Relaxed surfaces of HfSe2Hg2 (P-3m1)

Miller indices refer to the conventional cell with roughly a = 3.7 Å, c = 10.7 Å. A slab's termination, or an adsorbate's site, needn't be the most stable one. Unless it was free, the lattice is the bulk crystal's, which may come from another functional.

A (0001) slab (1 Hf, 2 Hg and 2 Se atoms), relaxed in r2SCAN+rVV10 with the first 2 atoms held:
5
Lattice="3.6989 0 0 -1.8494 3.2033 0 0 0 23.4924" pbc="T T F"
Hg 0 2.136 9.944
Se 1.849 1.068 12.816
Hg 1.849 1.068 7.476
Hf 0 0 14.406
Se 0 2.136 15.983

A (0001) slab (1 Hf, 2 Hg and 2 Se atoms), relaxed in r2SCAN+rVV10:
5
Lattice="3.6989 0 0 -1.8494 3.2033 0 0 0 23.92" pbc="T T F"
Hg 0 2.136 7.465
Se 1.849 1.068 10.375
Hf 0 0 11.96
Se 0 2.136 13.545
Hg 1.849 1.068 16.455
